Relaxed point defects in YRh (Pm-3m)

Each is one defect in a periodic cell, named by the atoms that it adds and removes. Nearby atoms may have rearranged, and its site needn't be the most stable one. Unless it was free, the lattice is the bulk crystal's, which may come from another functional.

V in place of one Y atom (Rh27VY26), relaxed in LDA:
54
Lattice="10.0517 0 0 0 10.0517 0 0 0 10.0517" pbc="T T T"
V 0 0 0
Y 3.339 0 0
Y 6.713 0 0
Y 0 3.339 0
Y 3.34 3.34 0
Y 6.712 3.34 0
Y 0 6.713 0
Y 3.34 6.712 0
Y 6.712 6.712 0
Rh 1.536 1.536 1.536
Rh 8.515 1.536 1.536
Rh 1.536 8.515 1.536
Rh 8.515 8.515 1.536
Rh 5.026 1.679 1.679
Rh 1.679 5.026 1.679
Rh 5.026 5.026 1.664
Rh 8.372 5.026 1.679
Rh 5.026 8.372 1.679
Y 0 0 3.339
Y 3.34 0 3.34
Y 6.712 0 3.34
Y 0 3.34 3.34
Y 3.344 3.344 3.344
Y 6.707 3.344 3.344
Y 0 6.712 3.34
Y 3.344 6.707 3.344
Y 6.707 6.707 3.344
Rh 1.679 1.679 5.026
Rh 5.026 1.664 5.026
Rh 8.372 1.679 5.026
Rh 1.664 5.026 5.026
Rh 5.026 5.026 5.026
Rh 8.388 5.026 5.026
Rh 1.679 8.372 5.026
Rh 5.026 8.388 5.026
Rh 8.372 8.372 5.026
Y 0 0 6.713
Y 3.34 0 6.712
Y 6.712 0 6.712
Y 0 3.34 6.712
Y 3.344 3.344 6.707
Y 6.707 3.344 6.707
Y 0 6.712 6.712
Y 3.344 6.707 6.707
Y 6.707 6.707 6.707
Rh 5.026 1.679 8.372
Rh 1.679 5.026 8.372
Rh 5.026 5.026 8.388
Rh 8.372 5.026 8.372
Rh 5.026 8.372 8.372
Rh 1.536 1.536 8.515
Rh 8.515 1.536 8.515
Rh 1.536 8.515 8.515
Rh 8.515 8.515 8.515

V in place of one Rh atom (Rh26VY27, net moment 3.5 μB), relaxed in LDA:
54
Lattice="10.0517 0 0 0 10.0517 0 0 0 10.0517" pbc="T T T"
Y 6.706 0.007 0.006
Y 6.706 3.349 0.006
Y 0.009 6.704 0.006
Y 3.351 6.704 0.006
Y 6.706 6.704 0.001
V 1.68 1.678 1.677
Rh 4.992 1.678 1.677
Rh 8.42 1.678 1.677
Rh 1.68 4.99 1.677
Rh 5.045 5.043 1.677
Rh 8.367 5.042 1.677
Rh 1.68 8.418 1.677
Rh 5.044 8.365 1.677
Rh 8.367 8.365 1.677
Y 6.706 0.007 3.348
Y 6.706 3.349 3.348
Y 0.009 6.704 3.348
Y 3.351 6.704 3.348
Y 3.382 3.379 3.379
Y 10.03 3.38 3.379
Y 6.706 6.704 3.353
Y 3.382 10.028 3.379
Y 10.03 10.028 3.379
Rh 1.68 1.678 4.989
Rh 5.045 1.678 5.042
Rh 8.367 1.678 5.041
Rh 1.68 5.042 5.042
Rh 5.037 5.035 5.034
Rh 8.375 5.035 5.034
Rh 1.68 8.365 5.041
Rh 5.037 8.373 5.034
Rh 8.375 8.373 5.034
Y 0.009 0.007 6.703
Y 3.351 0.007 6.703
Y 6.706 0.002 6.703
Y 0.009 3.349 6.703
Y 3.351 3.349 6.703
Y 6.706 3.354 6.703
Y 0.003 6.704 6.703
Y 3.355 6.704 6.703
Y 6.706 6.704 6.703
Rh 1.68 1.678 8.417
Rh 5.045 1.678 8.364
Rh 8.367 1.678 8.364
Rh 1.68 5.042 8.364
Rh 5.037 5.035 8.372
Rh 8.375 5.035 8.372
Rh 1.68 8.365 8.364
Rh 5.037 8.373 8.372
Rh 8.375 8.373 8.372
Y 3.382 3.38 10.027
Y 10.03 3.38 10.027
Y 3.382 10.028 10.027
Y 10.03 10.028 10.027

One Y vacancy (Rh27Y26), relaxed in LDA:
53
Lattice="10.0517 0 0 0 10.0517 0 0 0 10.0517" pbc="T T T"
Y 3.17 0 0
Y 6.881 0 0
Y 0 3.17 0
Y 3.35 3.35 0
Y 6.701 3.35 0
Y 3.35 6.701 0
Y 6.701 6.701 0
Y 0 6.881 0
Rh 5.026 1.646 1.646
Rh 1.646 5.026 1.646
Rh 8.406 5.026 1.646
Rh 5.026 8.406 1.646
Rh 1.737 1.737 1.737
Rh 8.315 1.737 1.737
Rh 5.026 5.026 1.672
Rh 1.737 8.315 1.737
Rh 8.315 8.315 1.737
Y 0 0 3.17
Y 3.35 0 3.35
Y 6.701 0 3.35
Y 0 3.35 3.35
Y 3.35 3.35 3.35
Y 6.701 3.35 3.35
Y 0 6.701 3.35
Y 3.35 6.701 3.35
Y 6.701 6.701 3.35
Rh 1.646 1.646 5.026
Rh 8.406 1.646 5.026
Rh 5.026 1.672 5.026
Rh 1.672 5.026 5.026
Rh 5.026 5.026 5.026
Rh 8.38 5.026 5.026
Rh 1.646 8.406 5.026
Rh 5.026 8.38 5.026
Rh 8.406 8.406 5.026
Y 3.35 0 6.701
Y 6.701 0 6.701
Y 0 3.35 6.701
Y 3.35 3.35 6.701
Y 6.701 3.35 6.701
Y 0 6.701 6.701
Y 3.35 6.701 6.701
Y 6.701 6.701 6.701
Y 0 0 6.881
Rh 1.737 1.737 8.315
Rh 8.315 1.737 8.315
Rh 1.737 8.315 8.315
Rh 8.315 8.315 8.315
Rh 5.026 1.646 8.406
Rh 1.646 5.026 8.406
Rh 5.026 5.026 8.38
Rh 8.406 5.026 8.406
Rh 5.026 8.406 8.406

One Rh vacancy (Rh26Y27), relaxed in LDA:
53
Lattice="10.0517 0 0 0 10.0517 0 0 0 10.0517" pbc="T T T"
Y 0.013 0.01 0.009
Y 3.348 0.01 0.009
Y 6.706 0.003 0.002
Y 0.012 3.346 0.009
Y 3.348 3.346 0.009
Y 6.706 3.353 0.002
Y 0.005 6.704 0.002
Y 3.355 6.704 0.002
Y 6.706 6.704 0.003
Rh 5.034 1.678 1.677
Rh 8.378 1.678 1.677
Rh 1.68 5.031 1.677
Rh 5.027 5.025 1.677
Rh 8.385 5.025 1.677
Rh 1.68 8.375 1.677
Rh 5.026 8.383 1.677
Rh 8.385 8.383 1.677
Y 0.012 0.01 3.345
Y 3.348 0.01 3.345
Y 0.012 3.346 3.345
Y 3.348 3.346 3.345
Y 6.706 0.003 3.352
Y 6.706 3.352 3.352
Y 0.005 6.704 3.352
Y 3.355 6.704 3.352
Y 6.706 6.704 3.351
Rh 1.68 1.678 5.03
Rh 5.027 1.678 5.024
Rh 8.385 1.678 5.024
Rh 1.68 5.025 5.024
Rh 5.021 5.018 5.017
Rh 8.391 5.018 5.017
Rh 1.68 8.383 5.024
Rh 5.02 8.389 5.017
Rh 8.391 8.389 5.017
Y 0.005 0.003 6.703
Y 3.355 0.003 6.703
Y 6.706 0.004 6.703
Y 0.005 3.353 6.703
Y 3.355 3.353 6.703
Y 6.706 3.352 6.703
Y 0.006 6.704 6.703
Y 3.354 6.704 6.703
Y 6.706 6.704 6.703
Rh 1.68 1.678 8.375
Rh 5.026 1.678 8.382
Rh 8.385 1.678 8.382
Rh 1.68 5.025 8.382
Rh 5.02 5.018 8.389
Rh 8.391 5.018 8.389
Rh 1.68 8.383 8.382
Rh 5.02 8.389 8.388
Rh 8.392 8.39 8.389
